Relaxed crystal structures

InGaS3 (P3m1), relaxed in r2SCAN+rVV10:
{"group": "P3m1", "cell": {"a": 3.749, "c": 9.02}, "sites": [["S", "1a", 0, 0, 0.1], ["In", "1b", "1/3", "2/3", 0.2431], ["S", "1c", "2/3", "1/3", 0.4221], ["Ga", "1c", "2/3", "1/3", 0.6677], ["S", "1b", "1/3", "2/3", 0.7707]]}

YScS3 (Cmcm), relaxed in r2SCAN+rVV10:
{"group": "Cmcm", "cell": {"a": 3.709, "b": 12.056, "c": 9.161}, "sites": [["Y", "4c", 0, 0.747, 0.25], ["Sc", "4a", 0, 0, 0], ["S", "4c", 0, 0.0852, 0.25], ["S", "8f", 0, 0.3583, 0.0634]]}

GaAlS3 (Cc), relaxed in r2SCAN+rVV10:
{"group": "Cc", "cell": {"a": 11.138, "b": 6.399, "c": 7.031, "beta": 121.23}, "sites": [["Al", "4a", 0.044, 0.4052, 0.125], ["Ga", "4a", 0.2022, 0.9336, 0.1147], ["S", "4a", -0.0011, 0.0894, -0.0117], ["S", "4a", 0.3405, 0.0897, -0.0005], ["S", "4a", 0.6714, 0.0844, 0.0059]]}

AlGeS3 (R-3), relaxed in r2SCAN+rVV10:
{"group": "R-3", "cell": {"a": 6.04, "c": 18.809}, "sites": [["Ge", "6c", 0, 0, 0.0613], ["Al", "6c", 0, 0, 0.3339], ["S", "18f", 0.3649, 0.0018, 0.0813]]}

LuScS3 (Imm2), relaxed in r2SCAN+rVV10:
{"group": "Imm2", "cell": {"a": 3.739, "b": 5.198, "c": 11.613}, "sites": [["Sc", "2a", 0, 0, 0.338], ["Lu", "2a", 0, 0, 0.6566], ["S", "2b", 0, 0.5, -0.0071], ["S", "2b", 0, 0.5, 0.3171], ["S", "2b", 0, 0.5, 0.6866]]}

LuYS3 (Imm2), relaxed in r2SCAN+rVV10:
{"group": "Imm2", "cell": {"a": 3.871, "b": 5.328, "c": 12.067}, "sites": [["Y", "2a", 0, 0, 0.342], ["Lu", "2a", 0, 0, 0.6582], ["S", "2b", 0, 0.5, 0.003], ["S", "2b", 0, 0.5, 0.309], ["S", "2b", 0, 0.5, 0.6844]]}
